Relaxed structures: C2/c BiVO4(010) on Pca21 HfO2(100)

1 cell of BiVO4(010) on 1 of HfO2(100), with [001] along [010]; the film is strained by −1.6% and −1.9% in the plane and +2.0% along its normal. The learned potential PET-MAD placed the film on the substrate, for up to three pairs of terminations. DFT then relaxed up to 6 Å on each side of the interface, with the rest of the substrate held and the rest of the film rigid, and the same atoms of each slab alone.

The strained slab of C2/c BiVO4(010) alone (8 Bi, 32 O and 8 V atoms), relaxed in r2SCAN+rVV10:
48
Lattice="5.0147 0 0 0 5.0371 0 0 0 35.84" pbc="T T F"
O 0.015 4.245 6.729
O 2.314 0.687 6.77
Bi 3.691 2.302 7.715
V 1.185 4.889 7.692
O 1.98 3.517 8.515
O 0.38 1.08 8.691
O 2.96 1.114 9.557
O 4.427 3.569 9.606
Bi 1.207 2.361 10.509
V 3.737 4.893 10.49
O 2.499 4.24 11.445
O 4.96 0.551 11.455
O 2.454 1.694 12.556
O 5 3.081 12.551
V 3.728 2.389 13.488
Bi 1.222 4.907 13.492
O 4.434 1.155 14.439
O 3.029 3.635 14.429
O 1.928 1.155 15.52
O 0.521 3.63 15.525
V 1.219 2.389 16.47
Bi 3.725 4.91 16.466
O 4.958 1.694 17.401
O 2.49 3.081 17.405
O 2.493 0.562 18.45
O 4.961 4.212 18.456
Bi 3.729 2.388 19.391
V 1.221 4.907 19.387
O 0.522 1.116 20.328
O 1.927 3.674 20.338
O 3.028 1.112 21.424
O 4.436 3.674 21.419
Bi 1.218 2.392 22.366
V 3.727 4.907 22.369
O 4.997 0.562 23.304
O 2.45 4.212 23.3
O 2.493 1.71 24.4
O 4.957 3.063 24.396
Bi 1.224 4.907 25.343
V 3.727 2.387 25.354
O 4.466 1.106 26.268
O 2.998 3.675 26.267
O 2.026 1.093 27.247
O 0.425 3.693 27.254
Bi 3.731 4.911 28.139
V 1.22 2.387 28.162
O 0.068 1.635 29.103
O 2.363 3.124 29.116

The interface (8 Bi, 14 Hf, 60 O and 8 V atoms), relaxed in r2SCAN+rVV10:
90
Lattice="5.0147 0 0 0 5.0371 0 0 0 56" pbc="T T F"
O 0.015 3.817 7.48
O 2.463 1.127 7.666
Hf 1.203 2.534 8.415
Hf 3.792 4.989 8.597
O 2.72 3.434 9.283
O 0.083 1.286 9.532
O 0.11 3.794 10.07
O 2.738 0.844 10.409
Hf 3.818 2.518 11.005
Hf 1.179 5.009 11.33
O 2.18 3.27 11.902
O 4.831 1.26 12.322
O 4.823 3.772 12.629
O 2.146 0.694 13.117
Hf 1.165 2.522 13.635
Hf 3.849 0.003 13.976
O 2.869 3.213 14.494
O 0.203 1.261 15.032
O 0.203 3.779 15.191
O 2.869 0.694 15.728
Hf 3.849 2.522 16.246
Hf 1.165 0.003 16.587
O 2.146 3.213 17.106
O 4.812 1.261 17.643
O 4.812 3.779 17.802
O 2.146 0.694 18.339
Hf 1.165 2.522 18.858
Hf 3.849 0.003 19.199
O 2.869 3.213 19.717
O 0.207 1.251 20.225
O 0.202 3.771 20.449
O 2.865 0.715 20.947
Hf 3.857 2.511 21.49
Hf 1.188 5.031 21.808
O 2.224 3.276 22.42
O 4.859 1.241 22.79
O 4.876 3.756 23.112
O 2.182 0.788 23.545
Hf 1.21 2.493 24.213
Hf 3.832 5.023 24.338
O 2.787 3.455 25.089
O 4.821 1.418 25.34
O 0.313 3.936 25.739
O 2.239 1.111 26.128
V 1.122 5.022 26.893
Bi 3.706 2.491 27.01
O 4.897 0.58 27.913
O 2.124 4.138 27.879
O 2.414 1.694 29.054
O 4.934 3.099 29.229
Bi 3.76 4.941 30.05
V 1.223 2.386 30.06
O 0.529 1.05 30.948
O 1.978 3.623 30.985
O 3.052 1.148 32.031
O 4.46 3.623 32.026
V 3.751 2.389 32.977
Bi 1.242 4.905 32.972
O 0.007 1.697 33.911
O 2.475 3.084 33.907
O 2.478 0.566 34.962
O 0.01 4.216 34.956
Bi 1.246 2.39 35.897
V 3.752 4.908 35.893
O 4.458 1.104 36.844
O 3.053 3.662 36.834
O 1.952 1.105 37.925
O 0.545 3.666 37.93
Bi 3.749 2.386 38.871
V 1.243 4.908 38.876
O 4.982 0.566 39.806
O 2.514 4.216 39.81
O 2.517 1.697 40.855
O 4.985 3.085 40.861
V 1.245 2.39 41.792
Bi 3.753 4.909 41.796
O 0.546 1.144 42.733
O 1.951 3.623 42.743
O 3.082 1.152 43.866
O 4.428 3.621 43.863
V 3.75 2.39 44.812
Bi 1.242 4.908 44.808
O 0.016 1.648 45.731
O 2.465 3.134 45.727
O 2.449 0.678 46.704
O 0.035 4.106 46.697
Bi 1.243 2.393 47.59
V 3.749 4.908 47.612
O 4.486 1.013 48.567
O 3.01 3.752 48.555

The strained slab of C2/c BiVO4(010) alone (8 Bi, 32 O and 8 V atoms), relaxed in r2SCAN+rVV10:
48
Lattice="5.0147 0 0 0 5.0371 0 0 0 35.84" pbc="T T F"
O 1.933 1.061 6.735
O 0.463 3.795 6.772
Bi 3.827 2.424 7.721
V 1.267 4.937 7.697
O 2.621 4.14 8.55
O 0.019 0.712 8.67
O 2.579 1.679 9.595
O 0 3.162 9.559
V 1.267 2.39 10.491
Bi 3.783 4.925 10.499
O 0.582 1.162 11.444
O 1.926 3.627 11.438
O 3.061 1.156 12.577
O 4.469 3.632 12.571
V 3.76 2.398 13.522
Bi 1.251 4.913 13.518
O 0.016 1.706 14.457
O 2.484 3.093 14.453
O 2.487 0.575 15.508
O 0.019 4.224 15.502
Bi 1.255 2.398 16.443
V 3.762 4.917 16.439
O 4.468 1.113 17.39
O 3.062 3.671 17.38
O 1.962 1.113 18.47
O 0.554 3.675 18.476
Bi 3.758 2.395 19.417
V 1.252 4.917 19.421
O 4.991 0.574 20.352
O 2.523 4.224 20.356
O 2.526 1.706 21.401
O 4.994 3.093 21.407
V 1.254 2.398 22.338
Bi 3.763 4.917 22.342
O 0.555 1.152 23.279
O 1.96 3.631 23.289
O 3.091 1.161 24.412
O 4.438 3.63 24.409
V 3.76 2.399 25.358
Bi 1.252 4.916 25.354
O 0.025 1.657 26.277
O 2.475 3.143 26.273
O 2.458 0.686 27.25
O 0.044 4.115 27.243
Bi 1.252 2.401 28.136
V 3.759 4.916 28.158
O 4.495 1.021 29.113
O 3.02 3.761 29.101
